Relaxed structures: P63/mmc WSe2(0001) on R-3m Bi2Te2S(0001)

7 cells of WSe2(0001) on 4 of Bi2Te2S(0001), with [1-540] along [1-210]; the film is strained by −2.4% and −2.4% in the plane and +1.6% along its normal. The learned potential PET-MAD placed the film on the substrate, for up to three pairs of terminations. DFT then relaxed up to 6 Å on each side of the interface, with the rest of the substrate held and the rest of the film rigid, and the same atoms of each slab alone.

The interface (24 Bi, 12 S, 56 Se, 24 Te and 28 W atoms), relaxed in r2SCAN+rVV10:
144
Lattice="8.5184 0 0 -4.2592 7.3771 0 0 0 69.12" pbc="T T F"
Te 0.006 0.003 7.372
Te 4.265 0.003 7.372
Te -2.124 3.692 7.372
Te 2.136 3.692 7.372
Bi 2.135 1.235 9.143
Bi 6.394 1.235 9.143
Bi 0.005 4.924 9.143
Bi 4.264 4.924 9.143
S 0.005 2.462 10.886
S 4.264 2.462 10.886
S -2.125 6.15 10.886
S 2.134 6.15 10.886
Bi 0 0 12.61
Bi 4.259 0 12.61
Bi -2.13 3.689 12.61
Bi 2.13 3.689 12.61
Te 2.13 1.23 14.387
Te 6.389 1.23 14.387
Te 0 4.918 14.387
Te 4.259 4.918 14.387
Te 0 2.459 17.566
Te 4.259 2.459 17.566
Te -2.13 6.148 17.566
Te 2.13 6.148 17.566
Bi 0 0 19.344
Bi 4.259 0 19.344
Bi -2.13 3.689 19.344
Bi 2.13 3.689 19.344
S 2.13 1.23 21.074
S 6.389 1.23 21.074
S 0 4.918 21.074
S 4.259 4.918 21.074
Bi 0 2.459 22.804
Bi 4.259 2.459 22.804
Bi -2.13 6.148 22.804
Bi 2.13 6.148 22.804
Te 0 0 24.581
Te 4.259 0 24.581
Te -2.13 3.689 24.581
Te 2.13 3.689 24.581
Te 2.13 1.23 27.76
Te 6.389 1.23 27.76
Te 0 4.918 27.76
Te 4.259 4.918 27.76
Bi 0 2.459 29.537
Bi 4.259 2.459 29.537
Bi -2.13 6.148 29.537
Bi 2.13 6.148 29.537
S 4.257 0.014 31.264
S 2.127 3.677 31.264
S 6.372 3.688 31.264
S 4.255 7.376 31.272
Bi 2.131 1.224 33.001
Bi 6.386 1.229 33.001
Bi -0.003 4.915 32.971
Bi 4.252 4.909 32.998
Te 0.002 2.481 34.759
Te 4.256 2.456 34.781
Te -2.133 6.126 34.757
Te 2.102 6.146 34.763
Se 5.042 0.639 38.305
Se -0.439 1.688 38.325
Se 2.6 2.75 38.308
Se 5.651 3.807 38.305
Se 0.172 4.858 38.304
Se 3.224 5.91 38.319
Se -2.263 6.974 38.326
W 6.861 0.287 40.012
W 1.387 1.349 40.015
W 4.43 2.399 39.999
W -1.046 3.453 40.004
W 1.996 4.507 40.004
W 5.043 5.559 40.012
W -0.435 6.614 40.005
Se 5.037 0.644 41.7
Se -0.44 1.697 41.705
Se 2.61 2.753 41.701
Se 5.649 3.8 41.7
Se 0.173 4.857 41.699
Se 3.215 5.908 41.704
Se -2.258 6.966 41.706
Se 6.862 0.293 44.986
Se 1.386 1.347 44.986
Se 4.428 2.401 44.986
Se -1.048 3.455 44.986
Se 1.994 4.509 44.986
Se 5.036 5.563 44.986
Se -0.44 6.617 44.986
W 5.036 0.645 46.681
W -0.44 1.699 46.681
W 2.602 2.753 46.681
W 5.644 3.807 46.681
W 0.168 4.861 46.681
W 3.211 5.915 46.681
W -2.266 6.969 46.681
Se 6.862 0.294 48.376
Se 1.386 1.348 48.376
Se 4.428 2.402 48.376
Se -1.048 3.456 48.376
Se 1.994 4.51 48.376
Se 5.037 5.564 48.376
Se -0.44 6.618 48.376
Se 5.04 0.647 51.629
Se -0.437 1.701 51.629
Se 2.606 2.755 51.629
Se 5.648 3.809 51.629
Se 0.172 4.863 51.629
Se 3.214 5.917 51.629
Se -2.262 6.971 51.629
W 6.865 0.296 53.323
W 1.389 1.35 53.323
W 4.432 2.404 53.323
W -1.044 3.458 53.323
W 1.998 4.512 53.323
W 5.04 5.566 53.323
W -0.436 6.62 53.323
Se 5.041 0.647 55.018
Se -0.436 1.701 55.018
Se 2.607 2.755 55.018
Se 5.649 3.809 55.018
Se 0.173 4.863 55.018
Se 3.215 5.917 55.018
Se -2.261 6.97 55.018
Se 6.867 0.284 58.343
Se 1.391 1.337 58.343
Se 4.433 2.391 58.343
Se -1.043 3.445 58.343
Se 2 4.499 58.343
Se 5.042 5.553 58.343
Se -0.434 6.607 58.343
W 5.041 0.636 60.034
W -0.435 1.69 60.034
W 2.608 2.744 60.034
W 5.65 3.798 60.034
W 0.174 4.852 60.034
W 3.216 5.906 60.034
W -2.26 6.96 60.034
Se 6.87 0.285 61.73
Se 1.394 1.339 61.73
Se 4.436 2.393 61.73
Se -1.04 3.447 61.73
Se 2.003 4.5 61.73
Se 5.045 5.554 61.73
Se -0.431 6.608 61.73

The strained slab of P63/mmc WSe2(0001) alone (56 Se and 28 W atoms), relaxed in r2SCAN+rVV10:
84
Lattice="8.5184 0 0 -4.2592 7.3771 0 0 0 38.4" pbc="T T F"
Se 5.04 0.642 7.488
Se -0.436 1.696 7.488
Se 2.606 2.75 7.488
Se 5.648 3.804 7.488
Se 0.172 4.858 7.488
Se 3.214 5.912 7.488
Se -2.262 6.965 7.488
W 6.864 0.291 9.181
W 1.388 1.345 9.181
W 4.43 2.399 9.181
W -1.046 3.453 9.181
W 1.996 4.507 9.181
W 5.039 5.56 9.181
W -0.437 6.614 9.181
Se 5.04 0.642 10.877
Se -0.436 1.696 10.877
Se 2.606 2.75 10.877
Se 5.648 3.804 10.877
Se 0.172 4.857 10.877
Se 3.215 5.911 10.877
Se -2.262 6.965 10.877
Se 6.861 0.288 14.181
Se 1.385 1.342 14.181
Se 4.427 2.396 14.181
Se -1.049 3.45 14.181
Se 1.993 4.504 14.181
Se 5.036 5.558 14.181
Se -0.441 6.612 14.181
W 5.035 0.64 15.876
W -0.441 1.694 15.876
W 2.601 2.748 15.876
W 5.644 3.802 15.876
W 0.167 4.856 15.876
W 3.21 5.91 15.876
W -2.266 6.963 15.876
Se 6.861 0.289 17.571
Se 1.385 1.343 17.571
Se 4.427 2.397 17.571
Se -1.049 3.451 17.571
Se 1.994 4.505 17.571
Se 5.036 5.559 17.571
Se -0.44 6.612 17.571
Se 5.039 0.642 20.824
Se -0.437 1.696 20.824
Se 2.605 2.75 20.824
Se 5.647 3.804 20.824
Se 0.171 4.858 20.824
Se 3.213 5.912 20.824
Se -2.263 6.965 20.824
W 6.865 0.291 22.518
W 1.388 1.345 22.518
W 4.431 2.399 22.518
W -1.045 3.453 22.518
W 1.997 4.507 22.518
W 5.039 5.56 22.518
W -0.437 6.614 22.518
Se 5.04 0.642 24.213
Se -0.436 1.696 24.213
Se 2.606 2.75 24.213
Se 5.648 3.804 24.213
Se 0.172 4.857 24.213
Se 3.214 5.911 24.213
Se -2.262 6.965 24.213
Se 6.866 0.278 27.538
Se 1.39 1.332 27.538
Se 4.433 2.386 27.538
Se -1.044 3.44 27.538
Se 1.999 4.494 27.538
Se 5.041 5.548 27.538
Se -0.435 6.602 27.538
W 5.041 0.631 29.229
W -0.436 1.685 29.229
W 2.607 2.739 29.229
W 5.649 3.793 29.229
W 0.173 4.847 29.229
W 3.215 5.901 29.229
W -2.261 6.955 29.229
Se 6.869 0.28 30.924
Se 1.393 1.334 30.924
Se 4.436 2.388 30.924
Se -1.04 3.441 30.924
Se 2.002 4.495 30.924
Se 5.044 5.549 30.924
Se -0.432 6.603 30.924
